Relaxed structures from a DFT study of these cases:
- MoO2Cl2 adsorbed on a full inhibitor layer of ethanol (bound by EtOH + OH* → C2H5O* + H2O; 4.5 per nm²) on hydroxylated monoclinic ZrO2(-111), with 4.5 bridging OH per nm²
- the reaction [C2H5O]* + MoO2Cl2 → Cl* + [C2H5O]MoO2Cl at a full inhibitor layer of ethanol (bound by EtOH + OH* → C2H5O* + H2O; 4.5 per nm²) on hydroxylated monoclinic ZrO2(-111), with 4.5 bridging OH per nm²
- MoO2Cl2 adsorbed on a full inhibitor layer of ethanol (bound by EtOH + OH* → C2H5O* + H2O; 4.5 per nm²), less one molecule per cell, on hydroxylated monoclinic ZrO2(-111), with 4.5 bridging OH per nm²
- the reaction O-H* + MoO2Cl2 → O-MoO2Cl* + HCl at a full inhibitor layer of ethanol (bound by EtOH + OH* → C2H5O* + H2O; 4.5 per nm²), less one molecule per cell, on hydroxylated monoclinic ZrO2(-111), with 4.5 bridging OH per nm²
- the reaction [C2H5O]* + MoO2Cl2 → Cl* + [C2H5O]MoO2Cl at a full inhibitor layer of ethanol (bound by EtOH + OH* → C2H5O* + H2O; 4.5 per nm²), less one molecule per cell, on hydroxylated monoclinic ZrO2(-111), with 4.5 bridging OH per nm²

They can include metastable forms and reference structures, such as a clean host or a free molecule. Learned potentials proposed many of the starting structures, and made any amorphous part.

A slab (C10Cl2H32MoO80Zr36), relaxed in r2SCAN+rVV10 with the first 45 atoms held:
161
Lattice="11.9703 0 0 -4.9808 11.1149 0 0 0 27.5" pbc="T T F"
H 0.136 2.003 6.001
H 6.455 5.707 6.001
H 0.808 9.414 6
H 7.439 2.711 6.131
H 1.79 6.416 6.131
H -3.862 10.115 6.135
O -0.314 2.757 6.399
O 6.005 6.461 6.4
O 0.357 10.167 6.4
O 7.946 3.331 6.665
O 2.297 7.037 6.664
O -3.355 10.739 6.665
O 10.665 0.424 7.316
O 5.014 4.129 7.315
O -0.636 7.834 7.316
O 4.149 0.677 7.63
O 8.146 0.699 7.563
Zr 9.684 2.355 7.648
O -1.501 4.382 7.631
O 2.496 4.404 7.561
Zr 4.033 6.059 7.648
O -3.155 8.109 7.562
O 4.819 8.087 7.63
Zr -1.617 9.764 7.647
Zr 3.741 2.632 8.046
Zr -1.91 6.337 8.046
Zr 4.411 10.042 8.046
Zr 6.226 0.108 8.101
Zr 0.575 3.813 8.1
Zr 6.894 7.518 8.101
O 1.751 2.014 8.175
O 8.07 5.719 8.178
O 2.42 9.424 8.178
Zr 0.501 0.4 8.405
Zr 6.821 4.106 8.405
Zr 1.17 7.811 8.405
O 5.89 2.14 8.743
O 0.24 5.845 8.743
O 6.559 9.55 8.743
O -0.659 2.231 9.026
O 5.661 5.936 9.027
O 0.01 9.641 9.027
O 8.57 3.07 9.241
O 2.919 6.775 9.241
O -2.731 10.48 9.241
O 3.803 3.035 9.98
O -1.845 6.737 9.981
O 4.47 10.439 9.996
O 6.685 0.18 10.313
O 1.029 3.89 10.298
O 7.348 7.608 10.312
O 0.248 0.316 10.543
O 6.564 4.022 10.541
O 0.915 7.734 10.541
Zr 5.562 2.032 10.853
Zr -0.094 5.733 10.854
Zr 6.202 9.454 10.874
O 4.246 0.467 11.014
O -1.41 4.17 11.013
O 4.907 7.877 11.019
Zr -0.268 2.332 11.137
Zr 6.054 6.04 11.139
Zr 0.408 9.743 11.142
Zr 8.616 3.546 11.268
Zr 2.962 7.256 11.272
Zr -2.673 10.97 11.255
O 9.76 1.733 11.445
O 4.109 5.444 11.444
O -1.549 9.147 11.441
Zr 8.441 0.159 11.615
Zr 2.777 3.88 11.574
Zr -2.869 7.565 11.564
O 1.805 1.879 11.867
O 8.117 5.577 11.872
O 2.464 9.284 11.898
O 7.305 1.981 12.07
O 1.647 5.695 12.059
O -3.993 9.405 12.097
O 4.522 2.901 12.439
O -1.126 6.604 12.449
O 5.203 10.304 12.492
O -0.162 2.902 13.136
O 6.153 6.606 13.142
O 0.473 10.278 13.158
O 8.975 3.664 13.447
O -2.322 11.072 13.441
O 3.313 7.349 13.453
O 8.129 0.063 13.743
O 2.484 3.785 13.7
O -3.17 7.478 13.681
Zr 1.571 1.805 14.012
Zr 7.875 5.48 14.035
Zr 2.227 9.187 14.048
O 0.231 0.233 14.167
O 6.546 3.925 14.158
O 0.877 7.645 14.188
Zr -3.572 9.485 14.256
Zr 7.733 2.1 14.368
Zr 4.572 3.33 14.386
Zr 2.077 5.809 14.38
Zr -1.089 7.028 14.401
Zr 5.241 10.746 14.496
O 5.753 1.521 14.685
Zr -1.234 3.595 14.662
O 0.106 5.237 14.697
Zr 5.085 7.291 14.672
O 6.495 8.927 14.74
Zr -0.566 11.017 14.679
O 9.823 1.658 14.879
O 4.177 5.338 14.909
O -1.584 9.05 14.97
O 3.312 1.748 15.139
O -2.342 5.45 15.145
O 3.993 9.116 15.135
O 0.461 2.619 15.661
O 6.775 6.329 15.654
O 1.104 10.051 15.682
H 0.815 0.104 16.057
O 7.788 2.647 16.291
O 2.153 6.377 16.296
O -3.471 10.567 16.271
H 6.37 4.042 16.82
H 0.803 7.849 16.802
H 7.139 0.276 16.86
H 1.466 3.955 16.886
C 0.811 3.078 16.969
C 6.964 6.645 17.026
C 1.545 10.487 16.971
H 7.64 7.506 17.107
H 5.947 2.355 17.153
C 6.78 3.077 17.164
H 0.294 6.189 17.152
C 1.162 6.871 17.159
H 5.184 7.878 17.248
H -0.991 4.266 17.253
Cl 5.885 10.816 17.324
H 4.68 0.429 17.418
H 2.179 9.71 17.408
H 1.366 2.292 17.487
H 7.457 5.809 17.53
H 4.915 6.123 17.483
C -0.457 3.427 17.726
C 5.615 6.946 17.651
H -1.124 2.564 17.78
C 0.338 10.757 17.847
H -0.266 9.856 17.974
O -2.628 8.909 18.138
Mo -3.763 10.156 18.224
C 7.312 3.209 18.579
H 8.146 3.913 18.61
C 1.687 6.999 18.576
H 2.547 7.671 18.605
H -0.229 3.758 18.741
H 5.701 7.12 18.724
H 5.618 0.003 18.833
O 1.981 0.371 18.914
H 7.676 2.244 18.934
H 2.006 6.026 18.954
H 0.914 7.395 19.239
H 6.532 3.561 19.258
Cl 6.935 9.361 19.971

A slab (C10Cl2H32MoO80Zr36), relaxed in r2SCAN+rVV10 with the first 45 atoms held:
161
Lattice="11.9703 0 0 -4.9808 11.1149 0 0 0 27.5" pbc="T T F"
H 0.136 2.003 6.001
H 6.455 5.707 6.001
H 0.808 9.414 6
H 7.439 2.711 6.131
H 1.79 6.416 6.131
H -3.862 10.115 6.135
O -0.314 2.757 6.399
O 6.005 6.461 6.4
O 0.357 10.167 6.4
O 7.946 3.331 6.665
O 2.297 7.037 6.664
O -3.355 10.739 6.665
O 10.665 0.424 7.316
O 5.014 4.129 7.315
O -0.636 7.834 7.316
O 4.149 0.677 7.63
O 8.146 0.699 7.563
Zr 9.684 2.355 7.648
O -1.501 4.382 7.631
O 2.496 4.404 7.561
Zr 4.033 6.059 7.648
O -3.155 8.109 7.562
O 4.819 8.087 7.63
Zr -1.617 9.764 7.647
Zr 3.741 2.632 8.046
Zr -1.91 6.337 8.046
Zr 4.411 10.042 8.046
Zr 6.226 0.108 8.101
Zr 0.575 3.813 8.1
Zr 6.894 7.518 8.101
O 1.751 2.014 8.175
O 8.07 5.719 8.178
O 2.42 9.424 8.178
Zr 0.501 0.4 8.405
Zr 6.821 4.106 8.405
Zr 1.17 7.811 8.405
O 5.89 2.14 8.743
O 0.24 5.845 8.743
O 6.559 9.55 8.743
O -0.659 2.231 9.026
O 5.661 5.936 9.027
O 0.01 9.641 9.027
O 8.57 3.07 9.241
O 2.919 6.775 9.241
O -2.731 10.48 9.241
O 3.796 3.016 10.001
O -1.86 6.701 9.978
O 4.454 10.402 9.985
O 6.681 0.185 10.336
O 1.039 3.89 10.319
O 7.336 7.596 10.304
O 0.248 0.323 10.546
O 6.559 4.026 10.542
O 0.918 7.717 10.546
Zr -0.077 5.726 10.84
Zr 6.226 9.438 10.831
Zr 5.543 2.042 10.876
O 4.252 0.462 11.034
O -1.404 4.176 11.04
O 4.92 7.865 11.097
Zr -0.277 2.344 11.161
Zr 6.045 6.038 11.173
Zr 0.391 9.733 11.168
Zr 8.613 3.562 11.253
Zr 2.967 7.226 11.295
Zr -2.679 10.966 11.255
O 9.729 1.737 11.397
O 4.102 5.428 11.428
O -1.566 9.139 11.38
Zr 8.415 0.169 11.582
Zr 2.803 3.856 11.622
Zr -2.877 7.571 11.557
O 1.801 1.888 11.901
O 8.079 5.587 11.889
O 2.465 9.231 11.918
O 7.297 2.017 12.113
O 1.653 5.68 12.106
O -4.008 9.393 12.083
O -1.098 6.652 12.394
O 5.218 10.339 12.398
O 4.572 2.908 12.494
O -0.211 2.797 13.176
O 0.436 10.165 13.195
O 6.057 6.449 13.256
O 8.93 3.678 13.405
O -2.329 11.012 13.363
O 3.307 7.262 13.573
O 8.049 0.052 13.659
O -3.216 7.444 13.651
O 2.558 3.802 13.765
Zr 1.5 1.763 14.019
Zr 2.179 9.163 14.049
Zr 7.825 5.484 14.055
O 0.295 0.168 14.291
Zr 7.746 2.08 14.324
Zr -1.091 6.941 14.339
Zr -3.493 9.484 14.293
Zr 5.266 10.72 14.317
O 6.564 3.894 14.442
Zr 2.003 5.723 14.429
Zr 4.595 3.201 14.531
O 0.064 5.128 14.507
O 0.936 7.535 14.455
O 9.828 1.536 14.624
Zr -1.376 3.544 14.737
O -1.458 8.905 14.736
O 6.498 8.95 14.723
O 5.802 1.474 14.781
Zr 5.124 7.416 14.81
Zr -0.679 10.913 14.776
O 3.291 1.646 15.02
O 4.01 9.236 15.018
O -2.345 5.465 15.133
O 4.177 5.366 15.287
O 0.352 2.601 15.717
O 1.084 10.016 15.719
O 6.905 6.537 15.767
O -2.598 10.481 16.035
O 8.755 3.011 16.063
H -3.462 7.798 16.151
H 1.969 0.122 16.463
O 1.954 5.413 16.555
H 7.295 0.221 16.74
C 7.782 7.169 16.701
O 4.226 3.307 16.756
H 7.532 4.507 16.836
H -0.078 5.289 16.766
H 11.799 0.124 16.878
H 0.578 7.753 16.925
C 1.618 10.506 16.945
C 0.503 2.185 17.072
H 1.561 1.938 17.247
C 8.232 3.737 17.169
H 8.391 6.392 17.17
Cl 3.953 7.531 17.223
H 10.515 1.296 17.261
Mo 4.053 4.97 17.259
H 4.943 0.718 17.404
C -0.411 1.027 17.446
C 0.785 5.626 17.352
H 6.549 8.834 17.353
H 2.194 9.708 17.423
H 6.639 2.378 17.643
H 0.288 3.034 17.73
H 9.066 4.241 17.678
C 0.588 7.07 17.778
C 7.14 8.019 17.772
C 0.493 10.977 17.843
O 5.573 5.252 17.916
H -0.218 10.166 18.013
C 7.517 2.81 18.128
H 0.849 4.995 18.237
H -0.368 7.154 18.305
H 6.504 7.426 18.424
H 7.946 8.46 18.366
H -0.296 0.789 18.505
H 8.176 2 18.454
H 1.38 7.387 18.456
H 5.857 0.197 18.809
H 7.173 3.361 19.005
Cl 3.024 4.745 19.323

A slab (C10H32O78Zr36), relaxed in r2SCAN+rVV10 with the first 45 atoms held:
156
Lattice="11.9703 0 0 -4.9808 11.1149 0 0 0 27.5" pbc="T T F"
H 0.136 2.003 6.001
H 6.455 5.707 6.001
H 0.808 9.414 6
H 7.439 2.711 6.131
H 1.79 6.416 6.131
H -3.862 10.115 6.135
O -0.314 2.757 6.399
O 6.005 6.461 6.4
O 0.357 10.167 6.4
O 7.946 3.331 6.665
O 2.297 7.037 6.664
O -3.355 10.739 6.665
O 10.665 0.424 7.316
O 5.014 4.129 7.315
O -0.636 7.834 7.316
O 4.149 0.677 7.63
O 8.146 0.699 7.563
Zr 9.684 2.355 7.648
O -1.501 4.382 7.631
O 2.496 4.404 7.561
Zr 4.033 6.059 7.648
O -3.155 8.109 7.562
O 4.819 8.087 7.63
Zr -1.617 9.764 7.647
Zr 3.741 2.632 8.046
Zr -1.91 6.337 8.046
Zr 4.411 10.042 8.046
Zr 6.226 0.108 8.101
Zr 0.575 3.813 8.1
Zr 6.894 7.518 8.101
O 1.751 2.014 8.175
O 8.07 5.719 8.178
O 2.42 9.424 8.178
Zr 0.501 0.4 8.405
Zr 6.821 4.106 8.405
Zr 1.17 7.811 8.405
O 5.89 2.14 8.743
O 0.24 5.845 8.743
O 6.559 9.55 8.743
O -0.659 2.231 9.026
O 5.661 5.936 9.027
O 0.01 9.641 9.027
O 8.57 3.07 9.241
O 2.919 6.775 9.241
O -2.731 10.48 9.241
O 3.801 3.024 9.982
O -1.848 6.743 9.984
O 4.467 10.452 9.98
O 6.679 0.185 10.305
O 1.031 3.898 10.308
O 7.351 7.591 10.308
O 0.244 0.323 10.536
O 6.565 4.029 10.543
O 0.915 7.73 10.541
Zr 5.561 2.027 10.848
Zr -0.105 5.739 10.85
Zr 6.228 9.447 10.844
O 4.245 0.457 11.02
O -1.415 4.168 10.987
O 4.916 7.878 11
Zr -0.275 2.334 11.138
Zr 6.045 6.043 11.163
Zr 0.406 9.736 11.158
Zr 8.612 3.56 11.273
Zr 2.972 7.283 11.256
Zr -2.681 10.957 11.269
O 4.1 5.443 11.445
O 9.763 1.744 11.469
O -1.535 9.133 11.468
Zr 8.414 0.167 11.589
Zr 2.777 3.866 11.569
Zr -2.883 7.57 11.586
O 1.786 1.868 11.886
O 8.097 5.587 11.907
O 2.469 9.298 11.895
O 7.305 1.997 12.068
O 1.658 5.705 12.082
O -3.995 9.403 12.06
O 4.521 2.882 12.436
O -1.161 6.54 12.446
O 5.19 10.311 12.421
O -0.141 2.981 13.144
O 6.128 6.6 13.188
O 0.516 10.327 13.164
O 3.373 7.388 13.398
O -2.302 11.06 13.449
O 8.985 3.675 13.451
O 8.127 0.098 13.714
O 2.472 3.781 13.678
O -3.16 7.505 13.715
Zr 1.571 1.787 14.04
O 0.856 7.662 13.963
O 0.248 0.234 14.125
Zr 7.86 5.498 14.068
Zr 2.239 9.165 14.092
O 6.553 3.925 14.153
Zr 2.09 5.829 14.26
Zr 5.265 10.758 14.349
Zr 7.756 2.123 14.376
Zr 4.578 3.324 14.373
Zr -1.066 7.055 14.377
Zr -3.573 9.518 14.371
Zr -1.218 3.617 14.667
Zr 5.025 7.327 14.712
O 6.452 8.943 14.703
Zr -0.556 11.019 14.664
O 5.793 1.537 14.757
O 9.854 1.651 14.873
O 0.2 5.321 14.859
O 4.126 5.293 14.884
O -1.458 9.023 14.968
O 3.332 1.757 15.135
O -2.307 5.454 15.134
O 4.046 9.241 15.118
O 0.445 2.641 15.673
O 6.71 6.332 15.712
O 1.122 10.056 15.728
O 2.642 7.163 15.851
O -3.364 10.343 16.235
O 8.003 2.922 16.256
H 7.217 0.433 16.645
H -2.707 9.89 16.772
C 1.627 10.669 16.904
H 1.386 1.421 17.039
C 0.663 2.24 17.025
H 9.806 3.465 17.113
H 6.118 4.033 17.117
C 6.834 6.059 17.104
C 2.071 7.229 17.14
H 1.253 7.966 17.137
H 9.399 1.749 17.218
H 4.847 0.757 17.31
C 8.955 2.752 17.258
H 4.835 5.257 17.275
H 7.864 5.74 17.301
H -0.275 1.84 17.43
H 2.091 3.795 17.441
H 1.62 6.264 17.41
H 2.274 9.963 17.428
C 5.853 4.995 17.564
H 6.674 6.997 17.656
C 1.149 3.415 17.847
H 0.421 4.23 17.836
C 0.479 11.101 17.796
H 3.658 8.495 17.873
H -0.154 10.245 18.042
C 3.11 7.603 18.185
H 3.828 6.794 18.323
H 5.826 0.421 18.728
C 8.402 2.999 18.651
H 5.892 4.886 18.651
H 7.535 2.358 18.823
H 8.092 4.034 18.784
H 1.318 3.115 18.884
H 2.639 7.805 19.151
H 9.162 2.766 19.401

A slab (C10ClH31MoO80Zr36), relaxed in r2SCAN+rVV10 with the first 45 atoms held:
159
Lattice="11.9703 0 0 -4.9808 11.1149 0 0 0 27.5" pbc="T T F"
H 0.136 2.003 6.001
H 6.455 5.707 6.001
H 0.808 9.414 6
H 7.439 2.711 6.131
H 1.79 6.416 6.131
H -3.862 10.115 6.135
O -0.314 2.757 6.399
O 6.005 6.461 6.4
O 0.357 10.167 6.4
O 7.946 3.331 6.665
O 2.297 7.037 6.664
O -3.355 10.739 6.665
O 10.665 0.424 7.316
O 5.014 4.129 7.315
O -0.636 7.834 7.316
O 4.149 0.677 7.63
O 8.146 0.699 7.563
Zr 9.684 2.355 7.648
O -1.501 4.382 7.631
O 2.496 4.404 7.561
Zr 4.033 6.059 7.648
O -3.155 8.109 7.562
O 4.819 8.087 7.63
Zr -1.617 9.764 7.647
Zr 3.741 2.632 8.046
Zr -1.91 6.337 8.046
Zr 4.411 10.042 8.046
Zr 6.226 0.108 8.101
Zr 0.575 3.813 8.1
Zr 6.894 7.518 8.101
O 1.751 2.014 8.175
O 8.07 5.719 8.178
O 2.42 9.424 8.178
Zr 0.501 0.4 8.405
Zr 6.821 4.106 8.405
Zr 1.17 7.811 8.405
O 5.89 2.14 8.743
O 0.24 5.845 8.743
O 6.559 9.55 8.743
O -0.659 2.231 9.026
O 5.661 5.936 9.027
O 0.01 9.641 9.027
O 8.57 3.07 9.241
O 2.919 6.775 9.241
O -2.731 10.48 9.241
O 3.796 3.017 9.978
O -1.841 6.746 9.981
O 4.47 10.445 9.991
O 6.684 0.176 10.303
O 1.03 3.892 10.3
O 7.346 7.609 10.318
O 0.252 0.319 10.535
O 6.557 4.031 10.544
O 0.917 7.728 10.547
Zr 5.571 2.027 10.844
Zr -0.103 5.732 10.848
Zr 6.212 9.463 10.869
O 4.245 0.459 11.021
O -1.414 4.172 10.996
O 4.913 7.884 11.025
Zr -0.273 2.33 11.125
Zr 0.418 9.736 11.141
Zr 6.035 6.059 11.195
Zr 8.603 3.556 11.268
Zr 2.973 7.273 11.269
Zr -2.672 10.958 11.261
O 4.091 5.437 11.438
O 9.765 1.751 11.452
O -1.539 9.135 11.463
Zr 8.438 0.171 11.609
Zr 2.778 3.857 11.562
Zr -2.882 7.566 11.561
O 1.788 1.854 11.889
O 8.091 5.596 11.877
O 2.489 9.293 11.896
O 7.309 1.991 12.041
O 1.644 5.688 12.083
O -3.998 9.401 12.106
O 4.522 2.895 12.422
O -1.164 6.542 12.449
O 5.253 10.365 12.466
O -0.135 2.948 13.128
O 0.527 10.312 13.132
O 6.1 6.575 13.236
O 8.956 3.675 13.446
O 3.335 7.332 13.414
O -2.322 11.05 13.456
O 8.14 0.131 13.724
O 2.476 3.771 13.672
O -3.169 7.493 13.693
Zr 1.552 1.786 14.05
Zr 7.837 5.492 14.032
O 0.841 7.639 14.012
Zr 2.229 9.151 14.069
O 6.55 3.895 14.194
O 0.306 0.181 14.313
Zr 2.081 5.809 14.25
Zr -3.515 9.459 14.313
Zr 7.731 2.118 14.409
Zr 4.565 3.298 14.367
Zr -1.079 7.044 14.378
Zr 5.227 10.825 14.455
O 5.744 1.521 14.638
Zr -1.221 3.638 14.625
Zr -0.53 11.03 14.626
O 0.174 5.313 14.823
O 9.856 1.733 14.887
O 4.109 5.249 14.941
Zr 4.943 7.226 14.887
O 6.453 8.922 14.864
O -1.512 9.075 14.944
O 4.021 9.215 14.989
O 3.306 1.728 15.132
O -2.313 5.45 15.115
O 0.453 2.686 15.672
O 6.777 6.183 15.696
O 1.095 10.037 15.658
O 2.683 7.138 15.876
O 7.766 2.497 16.366
O -3.696 9.331 16.467
O 5.727 10.756 16.67
H 5.852 3.829 16.93
H 7.947 5.06 16.948
O 5.388 7.928 16.949
H 2.318 5.463 17.046
C 7.022 5.639 16.993
Mo 6.549 9.256 16.977
C 0.331 2.466 17.078
C 2.187 6.564 17.073
H 1.099 6.736 17.12
C 1.134 10.011 17.075
H 1.59 0.719 17.217
H 5.287 0.885 17.28
H 9.101 1.224 17.28
H -0.597 1.912 17.259
H -0.911 10.677 17.344
H 4.933 5.276 17.436
H 0.918 8.996 17.424
H 2.144 10.275 17.409
C 8.355 1.988 17.533
H 2.435 2.242 17.533
C 5.891 4.764 17.497
H 0.245 3.448 17.565
C 0.107 10.982 17.63
C 1.495 1.707 17.673
H 7.191 6.462 17.698
H 9.719 3.653 17.763
H 7.58 1.496 18.141
C 2.836 7.096 18.338
C 9.016 3.072 18.368
H 3.879 6.8 18.415
H 2.806 8.184 18.357
H 6.073 4.496 18.541
H 1.322 1.564 18.742
H 0.12 10.995 18.721
H 8.286 3.766 18.783
H 9.574 2.624 19.194
H 2.298 6.713 19.208
Cl 6.917 9.325 19.248

A slab (C8ClH27O77Zr36), relaxed in r2SCAN+rVV10 with the first 45 atoms held:
149
Lattice="11.9703 0 0 -4.9808 11.1149 0 0 0 27.5" pbc="T T F"
H 0.136 2.003 6.001
H 6.455 5.707 6.001
H 0.808 9.414 6
H 7.439 2.711 6.131
H 1.79 6.416 6.131
H -3.862 10.115 6.135
O -0.314 2.757 6.399
O 6.005 6.461 6.4
O 0.357 10.167 6.4
O 7.946 3.331 6.665
O 2.297 7.037 6.664
O -3.355 10.739 6.665
O 10.665 0.424 7.316
O 5.014 4.129 7.315
O -0.636 7.834 7.316
O 4.149 0.677 7.63
O 8.146 0.699 7.563
Zr 9.684 2.355 7.648
O -1.501 4.382 7.631
O 2.496 4.404 7.561
Zr 4.033 6.059 7.648
O -3.155 8.109 7.562
O 4.819 8.087 7.63
Zr -1.617 9.764 7.647
Zr 3.741 2.632 8.046
Zr -1.91 6.337 8.046
Zr 4.411 10.042 8.046
Zr 6.226 0.108 8.101
Zr 0.575 3.813 8.1
Zr 6.894 7.518 8.101
O 1.751 2.014 8.175
O 8.07 5.719 8.178
O 2.42 9.424 8.178
Zr 0.501 0.4 8.405
Zr 6.821 4.106 8.405
Zr 1.17 7.811 8.405
O 5.89 2.14 8.743
O 0.24 5.845 8.743
O 6.559 9.55 8.743
O -0.659 2.231 9.026
O 5.661 5.936 9.027
O 0.01 9.641 9.027
O 8.57 3.07 9.241
O 2.919 6.775 9.241
O -2.731 10.48 9.241
O 3.803 3.03 9.978
O -1.854 6.727 9.983
O 4.468 10.433 9.993
O 6.684 0.18 10.315
O 1.028 3.899 10.298
O 7.351 7.605 10.319
O 0.243 0.315 10.539
O 6.561 4.024 10.54
O 0.917 7.731 10.549
Zr 5.564 2.027 10.849
Zr -0.098 5.734 10.841
Zr 6.223 9.449 10.853
O 4.248 0.462 11.01
O -1.411 4.163 11.015
O 4.912 7.881 11.021
Zr -0.274 2.334 11.132
Zr 6.045 6.039 11.15
Zr 0.397 9.747 11.183
Zr 8.611 3.54 11.274
Zr 2.966 7.273 11.274
Zr -2.674 10.967 11.254
O 9.757 1.73 11.444
O 4.103 5.447 11.44
O -1.555 9.134 11.429
Zr 8.418 0.165 11.604
Zr 2.778 3.871 11.559
Zr -2.878 7.568 11.584
O 1.788 1.881 11.86
O 8.101 5.564 11.89
O 2.465 9.291 11.91
O 7.295 1.987 12.076
O 1.656 5.695 12.08
O -3.993 9.411 12.113
O 4.525 2.901 12.428
O -1.147 6.561 12.428
O 5.227 10.325 12.455
O -0.163 2.891 13.147
O 6.128 6.596 13.172
O 0.46 10.263 13.198
O -2.298 11.093 13.391
O 8.969 3.629 13.459
O 3.338 7.361 13.456
O 8.131 0.08 13.721
O 2.47 3.785 13.669
O -3.198 7.453 13.695
Zr 1.57 1.787 14.017
Zr 7.876 5.476 14.037
O 0.905 7.587 14.085
Zr 2.189 9.19 14.071
O 6.552 3.922 14.207
O 0.28 0.213 14.273
Zr 2.091 5.789 14.297
Zr -3.515 9.512 14.317
Zr 7.708 2.086 14.416
Zr 4.571 3.318 14.369
Zr -1.063 6.978 14.364
Zr 5.265 10.735 14.397
O 5.738 1.513 14.738
Zr -1.242 3.568 14.669
O 0.168 5.213 14.74
Zr 5.077 7.304 14.712
O -1.463 8.933 14.773
O 6.521 8.957 14.813
Zr -0.662 10.992 14.772
O 9.85 1.616 14.931
O 4.159 5.313 14.872
O 3.303 1.802 15.139
O -2.326 5.412 15.141
O 4.038 9.177 15.097
O 0.449 2.619 15.68
O 6.788 6.363 15.714
O 1.078 10.022 15.708
O -2.618 10.557 16.031
O 7.882 2.703 16.322
H 1.931 0.194 16.449
Cl 2.467 6.882 16.607
H 8.08 7.753 16.553
H 6.469 4.158 16.71
C 7.412 6.93 16.857
H 7.015 0.164 17.032
H -0.045 1.087 16.974
C 0.298 2.135 16.999
C 1.602 10.271 17.014
C 7.097 3.422 17.236
H 2.4 9.552 17.21
H 10.256 2.879 17.303
H 8.042 6.172 17.331
H 5.773 8.247 17.354
H 5.523 1.959 17.47
H 1.274 2.163 17.502
C -0.713 2.986 17.746
H -0.405 4.035 17.732
C 6.368 7.453 17.82
H 7.766 4 17.891
H -0.31 10.835 17.875
H 0.097 9.119 18.023
C 6.22 2.526 18.092
H 5.696 6.652 18.134
C 0.509 10.129 18.051
H 6.823 1.817 18.663
H 6.84 7.886 18.704
H -0.805 2.673 18.788
H 5.64 3.131 18.795
H 0.901 10.321 19.052

A molecule (C2ClH5MoO3), relaxed in r2SCAN+rVV10:
12
C2ClH5MoO3
C -1.01 1.192 0.121
C -1.191 -0.299 0.29
O 0.049 -0.954 0.594
H -0.575 1.633 1.018
H -1.977 1.663 -0.059
H -0.366 1.412 -0.733
H -1.859 -0.529 1.123
H -1.597 -0.758 -0.615
Mo 1.678 -0.934 -0.285
O 1.422 -0.552 -1.907
O 2.361 -2.472 -0.196
Cl 3.065 0.599 0.65
